Relaxed structures from a DFT study of these cases:
- an O vacancy with added 2 H near the interface of amorphous HfO2 on amorphous InGaZnO4
- an O vacancy near the interface of amorphous HfO2 on amorphous InGaZnO4

They can include metastable forms and reference structures, such as a clean host or a free molecule. Learned potentials proposed many of the starting structures, and made any amorphous part.

A periodic cell (Ga20H2Hf40In20O159Zn20, charge +2), relaxed in r2SCAN:
261
Lattice="11 0 0 0 11 0 0 0 26.3517" pbc="T T T"
O 7.843 1.078 0.088
O 6.036 8.436 0.126
In 1.706 9.333 0.244
O 4.388 5.718 0.433
O 5.179 0.108 0.48
Ga 0.87 4.369 0.705
O 3.432 8.301 0.661
In 9.537 2.175 0.837
Zn 5.212 2.046 0.904
O 10.39 5.623 0.886
O 0.186 7.988 1.148
O 7.674 9.781 1.534
O 7.174 5.456 1.621
Zn 6.954 7.524 1.584
In 4.83 9.584 1.825
In 1.885 1.059 1.869
In 9.713 9.539 1.886
Zn 7.252 0.602 2.032
O 0.75 2.88 1.998
O 1.82 5.373 2.05
O 0.77 10.287 1.95
O 3.621 2.214 2.11
In 3.631 6.629 2.144
Ga 8.981 5.542 2.18
O 8.757 7.455 2.317
O 6.422 2.392 2.463
Ga 0.667 6.829 2.512
O 9.177 3.713 2.629
O 9.208 0.978 2.669
Zn 6.131 4.272 2.73
Zn 2.912 3.822 2.824
O 5.331 7.753 2.807
O 3.277 10.547 2.905
O 2.049 7.87 3.109
O 4.482 4.891 3.43
O 5.902 10.837 3.384
Zn 4.475 1.151 3.563
Ga 1.766 9.675 3.623
Zn 8.051 2.477 3.744
In 0.035 3.916 3.742
O 10.469 5.976 3.659
O 10.179 9.324 4.027
O 1.241 0.67 4.087
O 7.602 5.962 4.501
In 8.997 7.581 4.498
In 10.153 0.467 4.554
O 1.957 3.789 4.652
In 5.709 7.125 4.759
Ga 6.806 10.342 4.878
O 3.6 6.67 5.044
O 6.917 3.24 5.112
O 7.188 8.598 5.076
O 8.13 0.647 5.249
O 3.982 2.188 5.204
O 10.402 2.645 5.245
In 3.784 4.625 5.517
O 1.848 9.24 5.471
In 1.955 1.82 5.633
Ga 7.309 4.818 5.912
Zn 5.621 2.119 6.089
Ga 2.901 7.926 6.113
Zn 0.043 9.039 6.221
O 5.903 0.07 6.328
O 5.656 5.558 6.358
O 9.924 7.485 6.42
O 10.766 10.89 6.465
O 4.589 8.482 6.756
Ga 10.579 3.1 7.024
Ga 7.792 0.911 7.094
O 8.426 4.839 7.384
Ga 4.649 10.221 7.422
H 3.263 10.955 7.424
O 1.105 2.059 7.538
O 0.108 4.784 7.495
O 3.351 4.284 7.554
Ga 9.787 6.109 7.588
O 1.966 7.184 7.566
Zn 5.449 6.995 7.722
O 9.24 2.107 7.798
O 6.531 2.168 7.771
H 1.413 7.861 7.996
O 8.422 10.553 8.142
Zn 1.816 5.296 8.267
In 10.436 0.284 8.432
O 7.116 7.238 8.653
O 0.554 9.356 8.767
In 7.893 3.359 8.954
O 5.568 10.314 9.016
Zn 2.12 2.099 9.143
Ga 4.487 4.276 9.087
O 4.527 6.177 9.233
In 7.393 9.173 9.234
O 10.127 6.674 9.354
Zn 5.602 1.247 9.478
O 4.03 2.518 9.52
O 6.218 4.347 9.952
Ga 10.618 8.342 10.046
O 3.616 8.686 9.979
Ga 2.014 9.565 9.99
O 2.168 5.487 10.208
O 2.214 0.318 10.262
O 7.27 1.818 10.312
O 10.213 0.869 10.371
In 6.382 6.491 10.532
Ga 3.296 6.914 10.513
O 9.06 3.9 10.605
O 9.093 9.137 10.641
Ga 9.631 5.627 10.813
O 1.467 2.66 10.911
O 1.22 8.159 11.019
O 6.405 8.687 11.078
Ga 4.864 9.762 11.075
In 8.46 0.511 11.369
O 5.099 0.576 11.353
Zn 0.718 0.743 11.625
In 3.474 1.794 11.594
O 8.187 6.404 11.622
Zn 6.765 3.171 11.723
Ga 1.695 4.331 11.669
O 10.974 5.144 11.944
O 4.62 6.639 11.864
O 3.544 3.885 12.038
In 9.769 3.223 12.534
In 8.506 8.41 12.617
O 0.285 10.041 12.596
O 4.071 9.324 12.714
O 7.951 2.076 12.899
Ga 4.508 5.128 12.887
Ga 0.99 8.389 13.001
O 6.218 4.425 13.118
O 8.085 10.455 13.074
O 10.785 1.603 13.22
O 2.628 0.998 13.305
O 10.35 7.49 13.327
O 1.968 6.751 13.394
Zn 5.41 8.18 13.419
O 1.259 3.931 13.586
Zn 7.711 5.745 13.733
O 7.108 7.555 13.828
O 9.37 4.622 14.014
Zn 10.275 10.75 14.001
Hf 0.225 5.727 14.118
Zn 3.265 10.297 14.15
Hf 1.463 2.131 14.491
Hf 7.434 0.953 14.66
O 4.254 5.503 14.68
O 1.802 8.866 14.752
O 5.667 2.248 15.084
Hf 2.965 7.146 15.236
O 4.679 8.223 15.281
Hf 5.643 4.221 15.435
O 8.985 10.889 15.437
O 0.687 0.343 15.533
O 8.455 2.369 15.718
O 7.318 5.189 15.684
O 6.089 10.82 15.725
O 2.913 2.635 15.843
O 1.641 5.669 15.798
O 0.116 2.824 15.917
O 10.2 6.032 15.901
O 3.348 10.729 16.038
Hf 9.188 4.285 16.211
Hf 4.53 1.246 16.532
Hf 10.026 1.188 16.597
Hf 5.827 9.022 16.747
Hf 1.298 9.744 16.724
O 7.521 8.072 16.913
O 2.399 7.856 17.117
O 10.799 8.271 17.138
O 5.354 4.277 17.351
Hf 0.602 6.425 17.439
Hf 1.773 3.363 17.482
O 10.886 4.353 17.646
O 10.485 10.62 17.841
O 5.083 7.398 17.885
O 5.856 1.469 18.038
O 8.304 4.639 17.97
Hf 9.037 8.774 18.136
Hf 6.745 6.115 18.157
O 9.332 2.015 18.306
O 3.466 2.27 18.263
O 2.263 10.271 18.345
O 2.117 5.154 18.541
O 5.108 9.92 18.499
O 1.02 1.984 18.642
O 7.971 10.427 18.579
Hf 3.55 8.501 18.992
Hf 5.208 3.209 19.155
O 8.111 7.202 19.191
Hf 9.835 3.817 19.313
O 10.594 6.126 19.317
Hf 9.656 0.454 19.646
Hf 6.311 0.252 19.742
Hf 2.554 0.847 19.676
O 5.843 5.293 19.704
O 1.668 7.777 19.67
O 9.978 8.898 19.986
O 6.841 2.503 20.156
O 4.556 1.278 20.37
Hf 1.396 5.773 20.367
O 0.497 0.179 20.615
O 8.641 4.812 20.554
O 4.269 7.603 20.64
O 2.989 9.928 20.606
O 0.443 4.037 20.722
O 9.679 2.235 20.767
O 4.153 3.835 20.784
O 8.107 0.187 20.941
Hf 9.27 6.738 20.899
Hf 0.805 9.125 21.02
O 2.267 1.994 21.384
O 5.979 9.932 21.439
Hf 4.684 5.726 21.573
Hf 7.537 3.545 21.712
O 0.178 7.034 21.747
Hf 0.379 2.245 21.863
O 7.891 7.849 21.852
O 2.562 5.944 21.981
Hf 4.18 9.23 22.232
Hf 4.121 2.339 22.31
O 6.521 5.208 22.283
Hf 7.888 9.793 22.398
O 2.075 8.701 22.601
O 10.053 9.557 22.586
O 4.023 0.235 22.834
O 6.162 2.422 22.869
O 8.978 5.687 22.873
O 5.086 7.398 23.075
O 8.711 2.916 23.245
O 4.152 4.292 23.201
Hf 1.541 6.97 23.435
O 0.601 0.828 23.464
O 0.416 3.409 23.514
Hf 7.257 6.735 23.538
O 8.51 0.137 24.04
O 7.245 8.769 24.127
O 3.259 2.128 24.311
Hf 9.708 4.429 24.316
Hf 10.4 10.421 24.367
O 3.96 9.272 24.493
O 6.115 0.312 24.573
Hf 7.308 1.999 24.552
O 0.109 6.03 24.603
O 2.963 6.35 24.704
Hf 4.12 0.239 24.852
O 5.887 5.863 24.866
O 0.615 8.64 24.896
Hf 1.208 2.081 24.993
Hf 4.001 4.37 25.158
O 8.483 6.357 25.276
Hf 4.587 7.443 25.282
O 8.274 3.59 25.614
O 5.594 3.101 25.695
Hf 7.281 10.028 25.786
O 10.76 3.364 25.914
Hf 10.155 7.282 25.854
O 9.307 9.258 25.902
O 10.809 0.815 25.956
O 2.267 3.716 26.023
O 2.378 0.375 26.127
Zn 6.904 4.86 26.158

A periodic cell (Ga20H2Hf40In20O159Zn20, charge +4), relaxed in r2SCAN:
261
Lattice="11 0 0 0 11 0 0 0 26.3517" pbc="T T T"
O 7.832 1.052 0.053
O 5.952 8.513 0.165
In 1.613 9.39 0.251
O 4.996 0.24 0.493
O 4.349 5.762 0.455
Ga 0.857 4.425 0.741
O 3.328 8.356 0.713
In 9.461 2.226 0.803
O 10.363 5.707 0.925
Zn 5.102 2.151 0.954
O 0.113 8.076 1.224
O 7.639 9.812 1.543
O 7.093 5.561 1.724
Zn 6.889 7.657 1.662
In 1.908 1.133 1.76
In 4.679 9.703 1.807
Zn 7.159 0.687 1.9
In 9.659 9.619 1.924
O 0.703 10.434 1.976
O 0.804 2.946 2.091
O 1.765 5.496 2.064
In 3.58 6.701 2.136
O 6.542 2.602 2.205
Ga 8.928 5.627 2.157
O 3.598 2.273 2.266
O 8.664 7.513 2.482
O 9.167 3.797 2.609
Ga 0.594 6.909 2.598
O 9.156 1.027 2.723
Zn 2.829 3.916 2.848
Zn 6.02 4.332 2.854
O 5.207 7.905 2.851
O 3.119 10.617 3.023
O 5.81 0.045 3.208
O 1.938 7.94 3.32
O 4.366 5.04 3.508
Zn 7.997 2.516 3.601
O 10.376 6.035 3.728
Ga 1.531 9.732 3.661
Zn 4.26 1.117 3.772
In 10.923 3.975 3.775
O 10.27 9.374 4.062
O 1.106 0.453 4.547
In 8.973 7.655 4.612
In 10.012 0.443 4.686
O 1.848 3.95 4.659
Ga 6.704 10.539 4.697
In 5.623 7.438 4.808
O 6.765 3.342 4.861
O 7.321 6.208 5.015
O 7.198 8.845 4.97
O 7.976 0.775 5.276
O 3.912 2.405 5.349
O 10.399 2.659 5.33
O 3.692 6.74 5.422
In 1.837 2.052 5.586
In 3.705 4.649 5.596
O 5.319 0.109 5.819
O 1.855 9.193 5.867
Zn 5.716 2.093 6.024
Ga 7.195 4.678 6.004
H 2.156 10.042 6.229
O 9.82 7.516 6.541
Ga 3.066 7.899 6.661
Zn 10.889 9.079 6.805
O 5.571 4.893 6.931
O 4.966 8.359 6.893
O 9.911 10.818 6.882
Ga 10.407 3.295 7.082
Ga 8.219 0.731 7.168
O 8.565 4.52 7.243
Ga 5.247 10.123 7.33
O 1.043 2.109 7.52
O 6.782 1.976 7.632
O 3.022 4.548 7.64
O 0.008 4.937 7.646
Zn 5.848 6.78 7.682
Ga 9.487 6.168 7.752
O 3.49 10.415 7.965
O 7.015 10.362 8.002
O 9.41 2.037 8.076
O 2.216 7.628 8.217
H 3.387 0.267 8.415
Zn 1.578 5.769 8.444
O 7.655 6.887 8.425
Zn 2.276 3.064 8.703
Ga 4.746 4.373 8.697
O 0.375 9.495 8.684
In 0.046 0.678 8.834
In 7.963 3.259 9.031
O 4.196 2.592 9.064
In 7.768 8.813 9.135
Zn 5.738 1.369 9.238
O 4.776 6.229 9.188
O 10.234 6.71 9.464
Ga 2.206 9.339 9.452
O 6.334 4.307 9.837
O 1.868 0.117 10.066
Ga 10.725 8.408 10.077
O 3.732 8.649 10.191
O 2.257 5.576 10.286
O 7.248 1.715 10.399
O 4.831 0.29 10.527
O 1.596 2.757 10.478
Ga 3.515 6.856 10.466
In 6.5 6.311 10.64
O 6.422 8.539 10.643
O 9.161 9.26 10.585
O 10.2 1.014 10.7
O 8.991 3.928 10.713
Ga 9.765 5.604 10.921
O 1.286 8.321 10.994
In 3.31 1.608 11.094
Ga 4.984 9.587 11.159
In 8.418 0.359 11.478
Ga 1.89 4.242 11.569
O 8.328 6.504 11.605
Zn 0.75 0.266 11.779
Zn 6.92 3.082 11.8
O 3.721 3.649 11.876
O 0.116 4.882 11.895
O 4.746 6.523 11.861
In 9.946 2.988 12.418
O 10.878 9.707 12.723
Ga 4.568 4.956 12.798
In 8.885 8.428 12.795
O 2.633 0.757 12.948
Ga 1.079 8.212 12.937
O 4.69 9.521 12.922
O 8.1 1.945 12.964
O 6.334 4.393 13.031
O 10.534 7.164 13.201
O 7.917 10.313 13.16
O 0.026 1.474 13.265
O 2.095 6.602 13.356
O 1.561 3.778 13.463
Zn 7.87 5.637 13.638
Zn 5.856 8.318 13.727
O 9.515 4.452 13.925
O 7.459 7.487 13.899
Hf 0.398 5.468 14.066
Zn 3.388 10.234 14.121
Zn 10.496 10.758 14.217
Hf 1.766 2.012 14.389
O 4.316 5.389 14.586
O 1.957 8.804 14.588
Hf 7.622 0.884 14.771
O 5.894 2.189 15.137
Hf 3.067 7.03 15.178
Hf 5.667 4.151 15.441
O 4.791 8.095 15.353
O 0.904 0.261 15.546
O 7.361 5.1 15.556
O 9.181 10.901 15.567
O 3.221 2.607 15.729
O 8.735 2.35 15.764
O 0.49 2.783 15.778
O 1.778 5.506 15.793
O 10.327 5.957 15.791
O 6.239 10.757 15.803
O 3.502 10.673 15.992
Hf 9.172 4.31 16.139
Hf 4.679 1.18 16.53
Hf 10.328 1.274 16.717
Hf 1.348 9.63 16.725
Hf 5.857 9 16.837
O 7.534 8.016 16.943
O 2.412 7.775 17.031
O 10.826 8.202 17.1
Hf 1.89 3.357 17.327
O 5.426 4.316 17.362
Hf 0.63 6.338 17.372
O 10.879 4.225 17.571
O 8.312 4.663 17.929
O 10.532 10.559 17.864
O 5.091 7.394 17.974
O 5.922 1.476 18.073
Hf 9.076 8.758 18.123
O 3.502 2.277 18.233
Hf 6.752 6.108 18.222
O 1.066 1.822 18.287
O 2.318 10.194 18.308
O 9.368 1.956 18.356
O 2.112 5.118 18.498
O 5.107 9.934 18.54
O 7.969 10.369 18.611
Hf 3.566 8.471 19.026
Hf 5.218 3.21 19.166
O 8.128 7.204 19.216
Hf 9.814 3.81 19.282
O 10.607 6.077 19.257
Hf 2.552 0.824 19.613
Hf 9.632 0.403 19.665
O 1.69 7.753 19.659
Hf 6.311 0.249 19.773
O 5.846 5.288 19.755
O 9.999 8.868 19.985
O 6.836 2.513 20.19
Hf 1.395 5.737 20.322
O 4.544 1.274 20.353
O 8.638 4.809 20.542
O 0.511 0.184 20.562
O 0.456 3.982 20.64
O 2.971 9.929 20.604
O 4.267 7.61 20.692
O 9.662 2.223 20.794
O 4.134 3.836 20.778
Hf 9.272 6.734 20.892
O 8.088 0.176 20.963
Hf 0.821 9.117 21.001
O 2.248 1.988 21.304
O 5.965 9.923 21.472
Hf 4.667 5.713 21.596
Hf 7.543 3.556 21.737
O 0.178 7.005 21.718
Hf 0.369 2.24 21.848
O 7.9 7.828 21.877
O 2.538 5.916 21.965
Hf 4.089 2.337 22.288
O 6.501 5.2 22.319
Hf 4.161 9.235 22.252
Hf 7.867 9.778 22.406
O 2.059 8.684 22.601
O 10.053 9.569 22.574
O 3.999 0.249 22.824
O 6.122 2.421 22.868
O 8.959 5.656 22.875
O 5.064 7.401 23.118
O 4.127 4.297 23.204
O 8.653 2.927 23.317
Hf 1.525 6.944 23.408
O 0.587 0.843 23.454
O 0.363 3.426 23.507
Hf 7.243 6.72 23.556
O 8.469 0.109 24.03
O 7.217 8.746 24.145
O 3.195 2.149 24.29
Hf 10.373 10.446 24.343
Hf 9.661 4.46 24.355
O 3.918 9.294 24.512
O 6.075 0.307 24.608
Hf 7.224 2.029 24.575
O 0.099 6.047 24.62
O 2.947 6.357 24.707
Hf 4.074 0.268 24.845
O 5.883 5.881 24.919
O 0.585 8.669 24.908
Hf 1.157 2.138 24.972
Hf 3.966 4.401 25.155
O 8.497 6.366 25.281
Hf 4.567 7.465 25.285
O 5.542 3.124 25.684
O 8.23 3.609 25.692
Hf 7.284 10.014 25.763
O 10.752 0.885 25.937
Hf 10.152 7.317 25.86
O 9.289 9.277 25.909
O 10.75 3.434 25.96
O 2.308 0.402 26.111
O 2.261 3.712 26.085
Zn 6.83 4.858 26.271

A periodic cell (Ga20H2Hf40In20O159Zn20, charge +4), relaxed in r2SCAN:
261
Lattice="11 0 0 0 11 0 0 0 26.3517" pbc="T T T"
O 7.808 1.155 0.065
O 5.941 8.562 0.145
In 1.619 9.475 0.19
O 5.072 0.303 0.433
O 4.358 5.814 0.418
Ga 0.866 4.5 0.72
O 3.318 8.432 0.692
Zn 5.173 2.225 0.832
In 9.508 2.275 0.776
O 10.378 5.744 0.891
O 0.157 8.127 1.224
O 7.605 9.866 1.54
In 1.972 1.268 1.63
Zn 6.871 7.656 1.614
O 7.088 5.548 1.67
In 4.732 9.767 1.754
Zn 7.207 0.747 1.911
In 9.641 9.633 1.874
O 0.699 10.553 1.912
O 3.615 2.487 2.083
O 0.788 3.016 2.054
O 1.783 5.595 2.079
Ga 8.934 5.636 2.096
In 3.602 6.772 2.068
O 6.335 2.548 2.429
O 8.649 7.494 2.399
O 9.157 3.836 2.603
Ga 0.626 7.018 2.648
O 9.172 1.102 2.682
Zn 2.871 4.055 2.842
O 5.202 7.947 2.821
O 3.189 10.832 2.789
Zn 6.079 4.419 2.891
O 5.814 0.051 3.222
O 1.962 8.075 3.381
Ga 1.721 9.886 3.409
Zn 4.67 1.608 3.49
O 4.425 5.134 3.573
Zn 8.07 2.537 3.671
O 10.419 6.078 3.718
In 10.952 4.011 3.777
O 10.041 9.387 3.965
O 1.212 0.264 4.619
In 10.105 0.424 4.592
O 1.924 3.86 4.636
In 8.926 7.616 4.558
Ga 6.826 10.486 4.575
In 5.562 7.327 4.766
O 7.287 6.113 4.892
O 7.13 8.775 4.934
O 6.846 3.269 4.954
O 8.038 0.708 5.219
O 4.084 2.365 5.291
O 10.365 2.674 5.267
In 2.027 1.923 5.503
O 3.635 6.771 5.496
In 3.7 4.682 5.658
H 4.491 10.609 5.817
Ga 7.221 4.671 6.023
H 2.217 10.11 5.975
O 5.442 10.918 5.961
O 3.117 9.767 6.066
Zn 5.779 2.084 6.183
O 9.626 7.424 6.543
Ga 3.271 8.048 6.749
O 10.211 10.998 6.729
O 5.221 8.185 6.886
Ga 10.559 3.263 7.045
O 5.581 4.812 6.958
Ga 8.458 0.728 7.107
Zn 10.014 9.149 7.129
Ga 6.062 9.771 7.288
O 1.148 2.117 7.383
O 8.471 4.544 7.363
O 0 4.957 7.593
O 7.932 9.916 7.598
O 6.912 1.719 7.655
O 3.035 4.543 7.674
Ga 9.425 6.129 7.841
Zn 5.926 6.633 7.79
O 9.544 2.064 8.083
O 2.095 7.745 8.082
Zn 1.584 5.806 8.392
Zn 2.372 2.966 8.627
O 7.591 6.92 8.711
In 0.167 0.686 8.827
Ga 4.774 4.269 8.755
O 0.035 9.447 8.789
O 4.272 2.468 8.955
In 7.954 3.113 9.045
O 5.714 10.123 9.017
O 4.763 6.118 9.262
Zn 5.654 1.075 9.357
O 10.192 6.665 9.519
In 7.47 8.898 9.476
Ga 1.983 9.157 9.483
O 1.986 0.01 9.753
O 6.328 4.168 9.924
O 3.633 8.575 10.092
Ga 10.511 8.383 10.216
O 2.172 5.608 10.27
O 7.271 1.567 10.378
O 1.544 2.7 10.356
Ga 3.512 6.799 10.532
O 10.258 0.858 10.703
O 9.049 3.825 10.658
In 6.479 6.199 10.714
Ga 9.716 5.526 10.923
O 8.983 9.172 10.855
O 1.139 8.326 11.032
O 4.873 0.451 11.115
In 3.171 1.527 11.066
O 6.295 8.407 11.088
Ga 4.823 9.609 11.091
Ga 1.794 4.194 11.487
In 8.45 0.322 11.562
O 8.281 6.332 11.715
Zn 6.699 2.914 11.767
O 3.616 3.608 11.778
Zn 0.645 0.225 11.918
O 0.073 4.853 11.919
O 4.684 6.411 11.94
In 9.797 2.99 12.476
Ga 4.444 4.821 12.83
O 4.243 9.221 12.794
O 10.822 9.677 12.832
O 2.369 0.691 12.898
In 8.729 8.351 12.937
O 7.958 1.934 12.978
Ga 0.988 8.193 13.001
O 6.213 4.263 13.062
O 10.445 7.131 13.232
O 7.986 10.338 13.308
O 10.805 1.462 13.363
O 1.515 3.724 13.436
O 2.018 6.589 13.38
Zn 5.548 8.03 13.44
Zn 7.769 5.573 13.631
O 7.224 7.41 13.908
O 9.459 4.446 13.957
Hf 0.358 5.432 14.065
Zn 3.286 10.177 14.081
Zn 10.29 10.697 14.292
Hf 1.622 1.973 14.396
O 4.227 5.321 14.604
O 1.834 8.749 14.675
Hf 7.539 0.885 14.814
O 5.797 2.176 15.169
Hf 3.002 7.002 15.197
O 4.723 8.039 15.29
Hf 5.642 4.144 15.435
O 0.783 0.259 15.557
O 7.335 5.09 15.566
O 3.097 2.539 15.718
O 9.052 10.881 15.714
O 8.662 2.354 15.773
O 0.379 2.817 15.781
O 1.734 5.457 15.819
O 10.296 5.962 15.793
O 6.125 10.76 15.787
O 3.387 10.656 15.926
Hf 9.154 4.303 16.146
Hf 4.584 1.147 16.528
Hf 10.255 1.275 16.735
Hf 5.809 8.959 16.727
Hf 1.32 9.638 16.699
O 7.52 8.049 16.912
O 2.384 7.766 17.058
O 10.787 8.229 17.092
Hf 1.84 3.387 17.302
O 5.387 4.357 17.356
Hf 0.585 6.358 17.371
O 10.852 4.259 17.59
O 8.289 4.69 17.936
O 5.071 7.408 17.942
O 10.499 10.584 17.912
O 5.875 1.505 18.039
Hf 9.044 8.814 18.1
O 3.46 2.308 18.214
Hf 6.742 6.136 18.199
O 1.026 1.852 18.284
O 2.307 10.232 18.278
O 9.326 1.998 18.369
O 5.077 9.96 18.444
O 2.088 5.141 18.497
O 7.946 10.419 18.63
Hf 3.552 8.505 18.975
Hf 5.186 3.24 19.125
O 8.109 7.249 19.192
Hf 9.786 3.855 19.288
O 10.591 6.121 19.258
Hf 2.513 0.864 19.585
O 1.677 7.794 19.649
Hf 6.28 0.278 19.719
Hf 9.598 0.447 19.677
O 5.847 5.327 19.745
O 9.974 8.886 19.986
O 6.813 2.56 20.146
O 4.52 1.318 20.323
Hf 1.384 5.774 20.304
O 0.488 0.229 20.564
O 0.438 4.026 20.636
O 8.636 4.876 20.558
O 2.949 9.969 20.573
O 4.115 3.891 20.743
O 4.256 7.659 20.657
O 9.636 2.272 20.792
Hf 9.26 6.821 20.872
O 8.042 0.247 20.968
Hf 0.817 9.153 20.965
O 2.234 2.038 21.281
O 5.934 9.966 21.432
Hf 4.668 5.769 21.557
Hf 7.506 3.608 21.687
O 0.17 7.066 21.708
Hf 0.355 2.285 21.818
O 2.533 5.972 21.944
O 7.866 7.908 21.854
Hf 4.078 2.397 22.239
Hf 4.143 9.284 22.204
O 6.502 5.269 22.3
Hf 7.831 9.851 22.401
O 2.04 8.746 22.587
O 9.998 9.634 22.571
O 3.981 0.308 22.784
O 6.114 2.477 22.841
O 8.97 5.773 22.881
O 5.049 7.474 23.087
O 4.129 4.363 23.163
O 8.647 3.015 23.265
O 0.578 0.899 23.432
Hf 1.516 6.998 23.374
O 0.363 3.489 23.472
Hf 7.248 6.792 23.529
O 8.472 0.2 24.044
O 7.212 8.817 24.149
O 3.211 2.232 24.262
Hf 9.67 4.524 24.319
Hf 10.367 10.508 24.321
O 6.091 0.367 24.542
Hf 7.252 2.089 24.523
O 3.911 9.362 24.487
O 0.099 6.113 24.61
O 2.946 6.415 24.682
Hf 4.091 0.335 24.784
Hf 1.162 2.213 24.923
O 5.875 5.954 24.875
O 0.564 8.734 24.891
Hf 3.965 4.466 25.107
Hf 4.561 7.532 25.233
O 8.485 6.439 25.292
O 5.583 3.215 25.617
O 8.256 3.666 25.654
Hf 7.262 10.095 25.758
O 10.775 0.952 25.913
O 10.767 3.498 25.923
Hf 10.154 7.368 25.86
O 9.284 9.35 25.93
O 2.33 0.469 26.034
O 2.259 3.788 26.052
Zn 6.854 4.934 26.19
